Relaxed structures: La0.5Y0.5Al0.5In0.5O3/AgNbO3 on NdGaO3(001)

Each layer is strained to the substrate's lattice, and an alloy is one ordered cell. In a superlattice, the layers' middles were held while the interfaces relaxed.

A superlattice of the two layers (Ag11Al7In6La7Nb11O72Y6), relaxed in r2SCAN:
120
Lattice="5.47 0 0 0 5.47 0 -0.4755 0.1607 47.713" pbc="T T T"
Al 2.77 2.761 0.018
Nb 5.453 0.029 0.134
O 3.926 1.202 0.17
O 4.278 3.925 0.157
Ag 0.063 2.733 1.885
O 2.474 2.79 1.915
Ag 2.799 5.382 1.914
O 0.384 0.085 1.975
O 3.873 1.113 3.729
O 4.365 3.884 3.715
Nb 2.841 2.722 3.814
Nb 0.115 0.029 4.062
O 1.111 1.645 4.143
O 1.629 4.359 4.153
Ag 2.746 0.062 5.949
Ag -0.014 2.79 5.943
O 2.983 2.676 5.954
O 5.206 5.407 5.955
O 1.1 1.633 7.772
O 1.635 4.368 7.772
Nb 2.735 2.735 7.947
Nb 0 5.47 7.947
O 3.835 1.102 8.123
O 4.37 3.837 8.123
O 0.238 0.058 9.934
Ag 0.003 2.682 9.934
O 2.497 2.793 9.934
Ag 2.732 5.417 9.934
O 3.835 1.102 11.745
O 4.37 3.837 11.745
Nb 2.735 2.735 11.921
Nb 0 5.47 11.921
O 1.1 1.633 12.096
O 1.635 4.368 12.096
Ag 2.738 0.053 13.908
O 2.973 2.677 13.908
Ag -0.003 2.788 13.908
O 5.232 5.412 13.908
O 1.104 1.632 15.666
O 1.618 4.368 15.723
Nb -0.022 0.133 15.856
Nb 2.77 2.858 15.904
O 3.814 1.096 16.05
O 4.382 3.842 16.097
Ag 2.684 5.474 17.837
O 0.257 0.146 17.864
Ag 0.081 2.729 17.862
O 2.448 2.738 17.857
O 4.384 3.841 19.521
O 3.774 1.06 19.713
Nb -0.032 0.113 19.815
Nb 2.797 2.868 19.872
O 1.636 4.376 20.06
O 1.179 1.552 20.191
O 5.089 5.297 21.73
O 3.103 2.773 21.772
La 2.652 0.246 21.997
Ag -0.032 2.821 22.1
O 1.27 1.609 23.504
O 1.766 4.321 23.636
In -0.029 5.389 23.882
Al 2.656 2.746 23.99
O 3.778 1.237 24.188
O 4.183 3.777 24.439
O 2.058 2.782 25.794
Y -0.16 2.459 25.915
La 2.701 5.296 25.858
O 0.352 0.236 25.996
O 4.395 3.901 27.43
O 3.863 1.094 27.492
Al -0.106 5.496 27.848
In 2.643 2.775 27.869
O 1.415 4.453 28.206
O 0.888 1.619 28.284
O 4.877 5.281 29.704
La 2.548 0.27 29.831
Y -0.04 3.054 29.776
O 3.219 2.703 29.96
O 1.036 1.748 31.31
O 1.502 4.298 31.379
Al 2.552 2.797 31.8
In -0.183 5.532 31.8
O 3.602 1.296 32.222
O 4.068 3.846 32.291
O 1.892 2.889 33.668
Y -0.322 2.539 33.828
La 2.561 5.323 33.783
O 0.231 0.311 33.913
O 4.229 3.968 35.335
O 3.702 1.142 35.415
In 2.479 2.822 35.779
Al -0.256 5.557 35.779
O 1.256 4.502 36.142
O 0.729 1.675 36.222
O 4.727 5.332 37.644
Y -0.19 3.104 37.729
La 2.397 0.32 37.774
O 3.066 2.754 37.889
O 0.888 1.794 39.269
O 1.347 4.351 39.35
Al 2.394 2.848 39.77
In -0.341 5.587 39.772
O 3.445 1.354 40.21
O 3.902 3.905 40.29
O 1.716 2.94 41.649
Y 4.969 2.597 41.84
La 2.392 5.376 41.769
O 0.052 0.369 41.902
O 3.508 1.173 43.44
O 4.051 4.019 43.383
Al -0.419 0.15 43.785
In 2.274 2.86 43.761
O 1.078 4.564 44.127
O 0.526 1.742 44.216
O 4.636 5.446 45.708
La 2.255 0.309 45.779
O 2.811 2.841 45.85
Y -0.411 3.155 45.762
O 0.767 1.687 47.285
O 1.029 4.32 47.325
